Relaxed structures from a DFT study of SiH2(NEt2)2 adsorbed on hydroxylated monoclinic HfO2(-111), with 2.3 terminal OH and 2.3 bridging OH per nm²

They can include metastable forms and reference structures, such as a clean host or a free molecule. Learned potentials proposed many of the starting structures, and made any amorphous part.

A slab (C8H38Hf48N2O104Si), relaxed in r2SCAN+rVV10 with the first 60 atoms held:
201
Lattice="14.5298 0 0 -5.9445 12.018 0 0 0 35" pbc="T T F"
H 2.377 3.76 5
H 9.642 3.76 5
H -0.596 9.769 5
H 6.669 9.769 5
O 3.038 3.335 5.553
O 10.303 3.335 5.553
O 0.065 9.344 5.553
O 7.33 9.344 5.553
H 4.508 4.306 5.786
H 11.773 4.306 5.786
H 1.536 10.315 5.786
H 8.801 10.315 5.786
O -1.937 4.688 6.192
O 5.328 4.688 6.192
O -4.909 10.697 6.192
O 2.356 10.697 6.192
O 6.383 1.025 6.715
O 13.647 1.025 6.715
O 3.41 7.034 6.715
O 10.675 7.034 6.715
O 0.897 4.344 6.889
O 8.162 4.344 6.889
O -2.075 10.353 6.889
O 5.19 10.353 6.889
O 2.512 0.836 7.306
O 9.777 0.836 7.306
Hf -0.877 3.189 7.261
Hf 6.388 3.189 7.261
O -0.461 6.845 7.306
O 6.804 6.845 7.306
Hf -3.849 9.198 7.261
Hf 3.416 9.198 7.261
Hf 4.537 0.309 7.466
Hf 11.802 0.309 7.466
O 4.497 2.43 7.526
O 11.762 2.43 7.526
Hf 2.509 2.982 7.482
Hf 9.774 2.982 7.482
Hf 1.565 6.318 7.466
Hf 8.83 6.318 7.466
O 1.525 8.439 7.526
O 8.79 8.439 7.526
Hf -0.463 8.991 7.482
Hf 6.802 8.991 7.482
Hf 0.645 0.096 7.785
Hf 7.91 0.096 7.785
Hf -2.327 6.104 7.785
Hf 4.938 6.104 7.785
O 3.116 4.888 8.185
O 10.381 4.888 8.185
O 0.143 10.897 8.185
O 7.408 10.897 8.185
O 0.657 2.218 8.376
O 7.922 2.218 8.376
O -2.315 8.227 8.376
O 4.95 8.227 8.376
O -1.284 4.466 8.727
O 5.981 4.466 8.727
O -4.257 10.475 8.727
O 3.008 10.475 8.727
O 4.593 0.505 9.426
O 11.833 0.494 9.429
O 1.626 6.533 9.448
O 8.882 6.529 9.428
O 2.804 2.796 9.782
O 10.056 2.775 9.777
O -0.146 8.79 9.81
O 7.089 8.803 9.798
O 7.594 0.145 9.939
O 0.325 0.155 9.928
O -2.63 6.173 9.935
O 4.624 6.164 9.954
Hf 10.02 4.935 10.288
Hf 2.758 4.957 10.325
Hf -0.196 10.931 10.296
Hf 7.055 10.94 10.288
Hf 0.922 2.101 10.528
Hf 8.175 2.094 10.532
Hf -2.038 8.115 10.533
O -1.091 2.587 10.65
O 0.875 4.224 10.613
O 8.14 4.232 10.604
Hf 5.21 8.112 10.616
O -2.087 10.241 10.603
O 6.177 2.596 10.66
Hf -1.129 4.715 10.745
Hf 6.132 4.724 10.747
O -4.051 8.602 10.671
O 3.205 8.582 10.68
O 5.175 10.228 10.668
Hf -4.096 10.729 10.737
Hf 3.166 10.694 10.761
Hf 4.297 1.879 10.956
Hf 11.563 1.888 10.957
Hf 8.597 7.897 10.974
Hf 1.355 7.848 11.052
O 2.433 0.653 11.334
O 9.694 0.614 11.368
O -0.522 6.66 11.382
O 6.724 6.679 11.361
O 4.252 4.023 11.521
O 11.508 4.037 11.463
O 1.297 10.03 11.534
O 8.553 10.049 11.498
O 5.459 0.304 11.818
O 12.73 0.303 11.816
O 9.738 6.304 11.831
O 2.456 6.253 11.915
O 8.331 2.344 12.548
O 1.032 2.321 12.56
O -1.926 8.342 12.559
O 5.23 8.309 12.669
O -0.913 4.546 12.886
O 6.398 4.593 12.901
O -3.822 10.602 12.905
O 3.942 1.912 13.048
O 11.221 1.965 13.032
O 3.421 10.532 13.039
O 8.25 7.95 13.066
O 1.061 7.937 13.192
Hf 2.129 0.705 13.494
Hf 9.381 0.722 13.48
Hf -0.89 6.705 13.489
Hf 6.374 6.731 13.499
O -0.43 10.399 13.635
O 9.822 4.39 13.703
Hf 5.489 0.512 13.775
Hf 12.811 0.541 13.762
Hf 4.559 3.8 13.785
Hf 11.793 3.836 13.781
O 2.559 4.332 13.849
Hf 9.776 6.513 13.791
Hf 8.867 9.841 13.783
Hf 1.522 9.883 13.832
O 6.883 10.423 13.779
Hf 0.631 3.587 14.032
Hf 7.936 3.651 14.003
O -2.727 5.978 13.996
Hf 2.493 6.397 14.014
Hf -2.307 9.645 14.012
O -5.666 11.98 13.968
O 1.559 12.011 13.966
O 4.558 5.917 14.096
Hf 5.041 9.764 14.224
O -1.121 2.471 14.433
O 6.187 2.466 14.353
O -4.067 8.483 14.381
O 0.586 5.704 14.475
O 5.036 11.908 14.474
O 7.952 5.79 14.551
O -2.278 11.795 14.563
O 3.199 8.454 14.789
O 6.194 8.131 15.032
O 1.703 2.08 15.084
O 9.002 2.143 15.067
O -1.249 8.149 15.082
H 2.562 2.429 15.467
H 9.825 2.531 15.468
H 7.014 8.492 15.456
H -0.453 8.604 15.47
O 4.032 3.131 15.649
O 11.254 3.481 15.717
O 8.39 9.496 15.735
O 0.851 9.664 15.732
H 2.986 11.278 15.995
H 4.721 2.657 16.121
H 9.08 9.057 16.238
H 11.917 3.049 16.261
N 2.562 6.507 16.434
H 0.578 7.181 16.385
Si 3.511 8.187 16.462
H 1.366 9.436 16.517
N 4.51 9.895 16.49
H 10.983 0.663 16.629
H 0.719 4.514 16.593
H 4.34 5.447 16.72
H 4.739 7.499 16.882
C 3.626 11.037 16.851
H 2.914 4.52 17.047
C 1.212 6.599 17.046
C 3.358 5.503 17.187
H 6.243 8.958 17.195
C 10.238 0.302 17.333
H 9.471 1.071 17.428
C 0.52 5.272 17.355
H -0.56 5.425 17.401
H 6.257 10.69 17.384
H 2.554 8.748 17.479
C 5.622 9.803 17.472
H 2.926 10.713 17.634
H 1.269 7.17 17.983
H 10.71 0.179 18.307
H 0.844 4.843 18.304
C 3.528 5.768 18.68
H 4.066 6.695 18.878
C 5.191 9.61 18.924
H 4.11 4.954 19.117
H 4.661 8.668 19.061
H 2.579 5.812 19.214
H 4.546 10.406 19.294
H 6.08 9.583 19.558

A slab (C8H38Hf48N2O104Si), relaxed in r2SCAN+rVV10 with the first 60 atoms held:
201
Lattice="14.5298 0 0 -5.9445 12.018 0 0 0 35" pbc="T T F"
H 2.377 3.76 5
H 9.642 3.76 5
H -0.596 9.769 5
H 6.669 9.769 5
O 3.038 3.335 5.553
O 10.303 3.335 5.553
O 0.065 9.344 5.553
O 7.33 9.344 5.553
H 4.508 4.306 5.786
H 11.773 4.306 5.786
H 1.536 10.315 5.786
H 8.801 10.315 5.786
O -1.937 4.688 6.192
O 5.328 4.688 6.192
O -4.909 10.697 6.192
O 2.356 10.697 6.192
O 6.383 1.025 6.715
O 13.647 1.025 6.715
O 3.41 7.034 6.715
O 10.675 7.034 6.715
O 0.897 4.344 6.889
O 8.162 4.344 6.889
O -2.075 10.353 6.889
O 5.19 10.353 6.889
O 2.512 0.836 7.306
O 9.777 0.836 7.306
Hf -0.877 3.189 7.261
Hf 6.388 3.189 7.261
O -0.461 6.845 7.306
O 6.804 6.845 7.306
Hf -3.849 9.198 7.261
Hf 3.416 9.198 7.261
Hf 4.537 0.309 7.466
Hf 11.802 0.309 7.466
O 4.497 2.43 7.526
O 11.762 2.43 7.526
Hf 2.509 2.982 7.482
Hf 9.774 2.982 7.482
Hf 1.565 6.318 7.466
Hf 8.83 6.318 7.466
O 1.525 8.439 7.526
O 8.79 8.439 7.526
Hf -0.463 8.991 7.482
Hf 6.802 8.991 7.482
Hf 0.645 0.096 7.785
Hf 7.91 0.096 7.785
Hf -2.327 6.104 7.785
Hf 4.938 6.104 7.785
O 3.116 4.888 8.185
O 10.381 4.888 8.185
O 0.143 10.897 8.185
O 7.408 10.897 8.185
O 0.657 2.218 8.376
O 7.922 2.218 8.376
O -2.315 8.227 8.376
O 4.95 8.227 8.376
O -1.284 4.466 8.727
O 5.981 4.466 8.727
O -4.257 10.475 8.727
O 3.008 10.475 8.727
O 4.591 0.513 9.43
O 11.853 0.512 9.433
O 1.617 6.521 9.432
O 8.886 6.522 9.434
O 2.802 2.792 9.795
O 10.074 2.792 9.787
O -0.167 8.794 9.787
O 7.101 8.796 9.783
O 0.327 0.156 9.944
O 7.593 0.157 9.933
O -2.645 6.159 9.939
O 4.624 6.163 9.937
Hf 2.761 4.937 10.298
Hf 10.032 4.936 10.295
Hf -0.208 10.941 10.292
Hf 7.061 10.944 10.293
Hf 8.185 2.1 10.539
Hf -2.054 8.107 10.537
Hf 5.216 8.108 10.544
Hf 0.918 2.107 10.589
O 0.878 4.226 10.618
O 8.147 4.23 10.612
O -2.093 10.236 10.614
O 5.176 10.235 10.616
O -1.091 2.585 10.68
O 6.18 2.59 10.674
Hf 6.14 4.718 10.748
O -4.06 8.596 10.666
O 3.212 8.596 10.676
Hf -4.102 10.724 10.747
Hf 3.169 10.727 10.746
Hf -1.122 4.705 10.759
Hf 4.298 1.879 10.975
Hf 11.56 1.873 10.982
Hf 1.334 7.887 10.983
Hf 8.592 7.889 10.983
O 2.434 0.654 11.346
O 9.698 0.651 11.35
O -0.542 6.655 11.352
O 6.731 6.662 11.354
O 4.257 4.033 11.509
O 11.522 4.029 11.519
O 1.291 10.044 11.491
O 8.546 10.035 11.504
O 5.446 0.288 11.835
O 12.711 0.286 11.845
O 2.478 6.294 11.845
O 9.744 6.301 11.848
O 1.021 2.335 12.625
O 8.31 2.329 12.566
O -1.949 8.332 12.569
O 5.337 8.337 12.576
O 6.408 4.591 12.915
O -3.841 10.591 12.915
O 3.434 10.602 12.921
O -0.853 4.578 12.956
O 3.948 1.926 13.068
O 11.206 1.921 13.075
O 8.238 7.935 13.085
O 0.975 7.954 13.068
Hf 2.107 0.71 13.488
Hf 9.378 0.708 13.509
Hf -0.872 6.717 13.481
Hf 6.418 6.715 13.507
O 9.819 4.379 13.738
O -0.417 10.379 13.72
O 6.849 10.383 13.746
Hf 5.495 0.49 13.795
Hf 12.767 0.493 13.808
Hf 4.544 3.829 13.778
Hf 11.81 3.815 13.791
O 2.55 4.379 13.786
Hf 2.542 6.524 13.821
Hf 9.792 6.501 13.811
Hf 1.574 9.842 13.792
Hf 8.841 9.835 13.806
Hf 7.931 3.622 14.028
O -2.72 5.955 14.032
O 4.562 5.964 13.983
Hf -2.307 9.642 14.029
Hf 4.962 9.64 14.033
O -5.692 11.969 14.017
O 1.57 11.979 13.985
Hf 0.677 3.656 14.196
O -1.133 2.456 14.446
O 6.148 2.47 14.394
O -4.083 8.478 14.415
O 3.183 8.49 14.413
O 0.671 5.852 14.52
O 7.949 5.794 14.578
O -2.284 11.791 14.557
O 4.976 11.806 14.575
O 1.822 2.065 15.066
O 8.966 2.117 15.087
O -1.241 8.136 15.095
O 6.023 8.134 15.101
H 2.651 2.447 15.455
H 9.809 2.527 15.461
H -0.415 8.528 15.481
H 6.847 8.519 15.501
O 11.163 3.347 15.699
O 4.051 3.416 15.737
O 1.03 9.502 15.727
O 8.295 9.466 15.738
H 2.789 5.824 15.928
H 11.757 2.765 16.179
H 4.762 2.925 16.16
H -1.007 5.404 16.276
H 8.962 9.018 16.264
H 1.692 9.06 16.265
H 0.111 1.593 16.688
H -1.298 3.734 16.714
N 0.717 4.284 16.732
Si 1.69 5.794 16.942
H 0.78 6.952 16.901
C -0.722 4.615 16.976
H 4.899 6.643 17.067
H 2.183 2.937 17.369
C 0.286 1.976 17.692
C 1.173 3.21 17.67
H 3.968 4.484 17.848
C 5.006 6.339 18.11
H -0.673 2.163 18.179
H 5.992 5.881 18.226
H 0.791 1.194 18.262
C -1.097 5.055 18.383
H -2.17 5.253 18.409
N 2.563 5.924 18.401
C 3.91 5.356 18.504
H 1.256 3.62 18.683
H -0.585 5.973 18.678
H 4.985 7.238 18.729
H -0.881 4.287 19.127
H 1.296 7.375 19.189
H 4.071 4.991 19.525
C 2.145 6.765 19.515
H 2.948 7.472 19.759
H 0.91 5.332 20.574
C 1.76 5.987 20.768
H 2.587 5.371 21.124
H 1.487 6.672 21.574

A slab (C8H38Hf48N2O104Si), relaxed in r2SCAN+rVV10 with the first 60 atoms held:
201
Lattice="14.5298 0 0 -5.9445 12.018 0 0 0 35" pbc="T T F"
H 2.377 3.76 5
H 9.642 3.76 5
H -0.596 9.769 5
H 6.669 9.769 5
O 3.038 3.335 5.553
O 10.303 3.335 5.553
O 0.065 9.344 5.553
O 7.33 9.344 5.553
H 4.508 4.306 5.786
H 11.773 4.306 5.786
H 1.536 10.315 5.786
H 8.801 10.315 5.786
O -1.937 4.688 6.192
O 5.328 4.688 6.192
O -4.909 10.697 6.192
O 2.356 10.697 6.192
O 6.383 1.025 6.715
O 13.647 1.025 6.715
O 3.41 7.034 6.715
O 10.675 7.034 6.715
O 0.897 4.344 6.889
O 8.162 4.344 6.889
O -2.075 10.353 6.889
O 5.19 10.353 6.889
O 2.512 0.836 7.306
O 9.777 0.836 7.306
Hf -0.877 3.189 7.261
Hf 6.388 3.189 7.261
O -0.461 6.845 7.306
O 6.804 6.845 7.306
Hf -3.849 9.198 7.261
Hf 3.416 9.198 7.261
Hf 4.537 0.309 7.466
Hf 11.802 0.309 7.466
O 4.497 2.43 7.526
O 11.762 2.43 7.526
Hf 2.509 2.982 7.482
Hf 9.774 2.982 7.482
Hf 1.565 6.318 7.466
Hf 8.83 6.318 7.466
O 1.525 8.439 7.526
O 8.79 8.439 7.526
Hf -0.463 8.991 7.482
Hf 6.802 8.991 7.482
Hf 0.645 0.096 7.785
Hf 7.91 0.096 7.785
Hf -2.327 6.104 7.785
Hf 4.938 6.104 7.785
O 3.116 4.888 8.185
O 10.381 4.888 8.185
O 0.143 10.897 8.185
O 7.408 10.897 8.185
O 0.657 2.218 8.376
O 7.922 2.218 8.376
O -2.315 8.227 8.376
O 4.95 8.227 8.376
O -1.284 4.466 8.727
O 5.981 4.466 8.727
O -4.257 10.475 8.727
O 3.008 10.475 8.727
O 4.586 0.514 9.433
O 11.862 0.512 9.431
O 1.616 6.52 9.431
O 8.886 6.523 9.436
O 2.804 2.787 9.787
O 10.073 2.8 9.804
O -0.167 8.8 9.781
O 7.104 8.793 9.79
O 0.328 0.156 9.935
O 7.591 0.156 9.945
O -2.641 6.163 9.938
O 4.619 6.161 9.938
Hf 2.771 4.936 10.293
Hf 10.02 4.949 10.307
Hf -0.206 10.946 10.292
Hf 7.061 10.934 10.293
Hf 0.918 2.099 10.548
Hf -2.051 8.112 10.542
Hf 5.216 8.107 10.536
Hf 8.183 2.11 10.592
O 0.885 4.226 10.612
O 8.141 4.225 10.614
O -2.093 10.24 10.612
O 5.173 10.236 10.603
O -1.089 2.592 10.67
O 6.175 2.581 10.683
Hf -1.112 4.725 10.736
O -4.054 8.598 10.682
O 3.207 8.593 10.662
Hf -4.099 10.727 10.749
Hf 3.162 10.717 10.74
Hf 6.141 4.703 10.763
Hf 4.293 1.876 10.984
Hf 11.565 1.87 10.968
Hf 1.327 7.89 10.978
Hf 8.603 7.88 11.002
O 9.708 0.646 11.331
O -0.533 6.667 11.346
O 2.424 0.659 11.36
O 6.724 6.655 11.351
O 4.253 4.026 11.505
O 11.535 4.037 11.519
O 1.281 10.033 11.5
O 8.554 10.043 11.501
O 5.433 0.284 11.845
O 12.712 0.285 11.842
O 2.473 6.3 11.842
O 9.733 6.287 11.864
O 1.001 2.319 12.59
O 8.306 2.328 12.625
O 5.327 8.345 12.563
O -1.916 8.354 12.57
O -0.836 4.589 12.895
O 6.406 4.566 12.947
O -3.84 10.613 12.926
O 3.432 10.585 12.906
O 3.928 1.926 13.083
O 11.216 1.927 13.071
O 0.974 7.934 13.079
O 8.238 7.956 13.085
Hf 2.112 0.71 13.516
Hf 9.372 0.684 13.458
Hf -0.843 6.727 13.498
Hf 6.394 6.708 13.479
Hf 11.822 3.858 13.689
O 2.544 4.373 13.728
O 6.847 10.391 13.731
Hf 5.5 0.494 13.805
Hf 12.756 0.493 13.804
Hf 4.557 3.818 13.797
O 9.829 4.345 13.755
Hf 2.528 6.499 13.805
Hf 1.573 9.832 13.802
Hf 8.837 9.842 13.802
O -0.416 10.382 13.751
O -2.697 5.97 13.923
Hf 9.795 6.514 13.873
Hf 0.67 3.637 14.047
O 4.538 5.963 13.993
Hf -2.304 9.644 14.033
Hf 4.961 9.632 14.031
O -5.701 11.993 14.017
O 1.57 11.957 13.982
Hf 7.959 3.662 14.21
O 6.142 2.451 14.402
O -4.077 8.494 14.41
O 3.182 8.476 14.408
O -1.194 2.53 14.461
O 7.929 5.814 14.472
O 0.678 5.793 14.576
O -2.292 11.804 14.576
O 4.977 11.798 14.559
O 9.035 1.989 15.066
O 1.723 2.136 15.108
O -1.243 8.133 15.095
O 6.023 8.129 15.089
H 2.548 2.528 15.503
H -0.419 8.517 15.498
H 6.849 8.52 15.48
H 9.789 2.231 15.613
O 3.988 3.489 15.727
O 1.03 9.46 15.733
O 8.28 9.473 15.724
O 11.318 3.781 15.824
H 10.017 5.759 15.881
H 4.633 3.059 16.294
H 11.939 3.242 16.33
H 1.695 9.014 16.264
H 8.937 9.065 16.295
H 6.448 2.126 16.6
H -3.461 7.384 16.619
H 7.931 6.194 16.684
N 8.405 4.153 16.772
H 6.529 5.166 16.763
Si 10.223 4.652 16.976
C 7.536 5.307 17.177
H 8.785 2.174 17.389
C 6.69 2.472 17.606
C 8.116 2.987 17.66
C -3.445 7.262 17.703
H 5.965 3.231 17.91
H 10.501 3.526 17.95
N 10.87 5.859 18.034
H -2.435 7.558 18.012
H 9.051 7.954 18.004
H -4.254 9.242 18.084
H 6.588 1.629 18.292
C 10.063 8.199 18.338
H 8.372 3.245 18.692
H -1.473 4.272 18.723
C 7.426 5.581 18.673
H 6.885 6.519 18.811
H -1.067 5.982 18.888
H 8.411 5.694 19.13
H 6.88 4.806 19.212
C -1.647 5.167 19.325
C 11.396 5.498 19.351
H 10.064 8.126 19.428
H 10.842 4.64 19.737
H 11.211 6.323 20.048
H -1.264 4.98 20.33

A slab (C8H38Hf48N2O104Si), relaxed in r2SCAN+rVV10 with the first 60 atoms held:
201
Lattice="14.5298 0 0 -5.9445 12.018 0 0 0 35" pbc="T T F"
H 2.377 3.76 5
H 9.642 3.76 5
H -0.596 9.769 5
H 6.669 9.769 5
O 3.038 3.335 5.553
O 10.303 3.335 5.553
O 0.065 9.344 5.553
O 7.33 9.344 5.553
H 4.508 4.306 5.786
H 11.773 4.306 5.786
H 1.536 10.315 5.786
H 8.801 10.315 5.786
O -1.937 4.688 6.192
O 5.328 4.688 6.192
O -4.909 10.697 6.192
O 2.356 10.697 6.192
O 6.383 1.025 6.715
O 13.647 1.025 6.715
O 3.41 7.034 6.715
O 10.675 7.034 6.715
O 0.897 4.344 6.889
O 8.162 4.344 6.889
O -2.075 10.353 6.889
O 5.19 10.353 6.889
O 2.512 0.836 7.306
O 9.777 0.836 7.306
Hf -0.877 3.189 7.261
Hf 6.388 3.189 7.261
O -0.461 6.845 7.306
O 6.804 6.845 7.306
Hf -3.849 9.198 7.261
Hf 3.416 9.198 7.261
Hf 4.537 0.309 7.466
Hf 11.802 0.309 7.466
O 4.497 2.43 7.526
O 11.762 2.43 7.526
Hf 2.509 2.982 7.482
Hf 9.774 2.982 7.482
Hf 1.565 6.318 7.466
Hf 8.83 6.318 7.466
O 1.525 8.439 7.526
O 8.79 8.439 7.526
Hf -0.463 8.991 7.482
Hf 6.802 8.991 7.482
Hf 0.645 0.096 7.785
Hf 7.91 0.096 7.785
Hf -2.327 6.104 7.785
Hf 4.938 6.104 7.785
O 3.116 4.888 8.185
O 10.381 4.888 8.185
O 0.143 10.897 8.185
O 7.408 10.897 8.185
O 0.657 2.218 8.376
O 7.922 2.218 8.376
O -2.315 8.227 8.376
O 4.95 8.227 8.376
O -1.284 4.466 8.727
O 5.981 4.466 8.727
O -4.257 10.475 8.727
O 3.008 10.475 8.727
O 4.59 0.512 9.431
O 11.859 0.514 9.434
O 1.618 6.526 9.432
O 8.886 6.525 9.435
O 2.802 2.787 9.782
O 10.072 2.788 9.786
O -0.167 8.8 9.789
O 7.102 8.798 9.79
O 0.328 0.152 9.938
O 7.595 0.154 9.937
O -2.644 6.163 9.943
O 4.62 6.166 9.934
Hf 2.761 4.937 10.292
Hf 10.029 4.937 10.298
Hf -0.208 10.943 10.294
Hf 7.061 10.941 10.296
Hf 0.92 2.098 10.543
Hf 8.187 2.099 10.543
Hf 5.214 8.11 10.541
O 0.879 4.226 10.616
O 8.146 4.226 10.615
Hf -2.05 8.111 10.564
O -2.092 10.236 10.617
O 5.174 10.238 10.613
O -1.087 2.587 10.675
O 6.181 2.585 10.672
Hf -1.129 4.716 10.749
Hf 6.137 4.715 10.745
O -4.056 8.593 10.687
O 3.207 8.599 10.675
Hf -4.097 10.72 10.754
Hf 3.166 10.725 10.75
Hf 4.298 1.881 10.976
Hf 11.563 1.877 10.985
Hf 1.326 7.891 10.984
Hf 8.593 7.884 10.995
O 2.434 0.65 11.353
O 9.703 0.651 11.355
O -0.534 6.659 11.352
O 6.723 6.66 11.35
O 4.254 4.033 11.487
O 11.518 4.027 11.507
O 1.284 10.042 11.507
O 8.554 10.037 11.509
O 5.446 0.289 11.842
O 12.716 0.286 11.848
O 2.474 6.303 11.841
O 9.732 6.288 11.857
O 1.038 2.324 12.574
O 8.308 2.324 12.575
O -1.915 8.346 12.593
O 5.334 8.344 12.572
O -0.863 4.587 12.917
O 6.391 4.58 12.905
O -3.822 10.61 12.942
O 3.436 10.602 12.925
O 3.946 1.943 13.067
O 11.213 1.923 13.086
O 0.978 7.94 13.083
O 8.219 7.93 13.091
Hf 2.122 0.711 13.505
Hf 9.39 0.703 13.512
Hf -0.858 6.719 13.505
Hf 6.403 6.711 13.498
O 2.554 4.381 13.717
Hf 5.509 0.508 13.802
Hf 12.775 0.488 13.811
Hf 4.545 3.837 13.785
Hf 11.816 3.824 13.801
O 9.826 4.365 13.771
Hf 2.524 6.508 13.804
Hf 9.785 6.495 13.829
Hf 1.577 9.84 13.808
Hf 8.853 9.823 13.814
O -0.414 10.395 13.771
O 6.857 10.383 13.754
Hf 0.669 3.635 14.026
Hf 7.925 3.622 14.031
O -2.713 5.959 14.012
O 4.542 5.975 13.988
Hf 4.966 9.635 14.037
O -5.679 11.975 14.025
O 1.583 11.98 14.002
Hf -2.302 9.658 14.089
O -4.079 8.448 14.343
O -1.103 2.468 14.413
O 6.149 2.477 14.415
O 3.185 8.482 14.411
O 7.914 5.764 14.544
O 0.686 5.79 14.568
O 4.983 11.802 14.578
O -2.272 11.852 14.558
O 1.747 2.148 15.1
O 8.993 2.123 15.104
O -1.198 8.107 15.092
O 6.03 8.131 15.101
H 2.579 2.549 15.473
H 9.818 2.504 15.502
H -0.383 8.502 15.502
H 6.857 8.508 15.499
O 4 3.512 15.72
O 11.295 3.451 15.744
O 8.341 9.45 15.74
O 1.045 9.472 15.743
H 11.973 2.993 16.247
H -2.82 9.959 16.19
H 4.655 3.069 16.265
H 9.155 6.853 16.312
H 1.717 9.03 16.269
H 9.019 9.073 16.328
H 10.34 5.487 16.438
H -2.89 7.508 16.601
H 1.275 0.651 16.933
C 9.882 6.341 16.951
H -5.442 11.124 17.213
H 4.18 1.037 17.292
C -3.583 7.312 17.423
Si -3.047 9.921 17.69
C -4.906 11.936 17.713
H 2.846 2.074 17.797
H 9.293 5.921 17.77
N -4.139 8.603 17.856
C 3.651 1.436 18.163
H -2.989 6.849 18.223
H 13.712 0.845 18.272
H -1.695 9.718 18.273
N -3.675 11.376 18.289
C 0.123 0.557 18.747
H 4.337 2.062 18.738
H 8.566 7.961 18.652
C 3.124 0.292 19.018
C 9.434 8.551 18.965
H 9.072 9.567 19.131
H 0.56 1.458 19.18
H -1.982 11.744 19.43
H 8.481 11.882 19.561
H 2.573 0.693 19.877
H 10.325 6.958 20.157
C 10 7.994 20.265
H -3.672 8.584 20.598
H 9.243 8.022 21.051
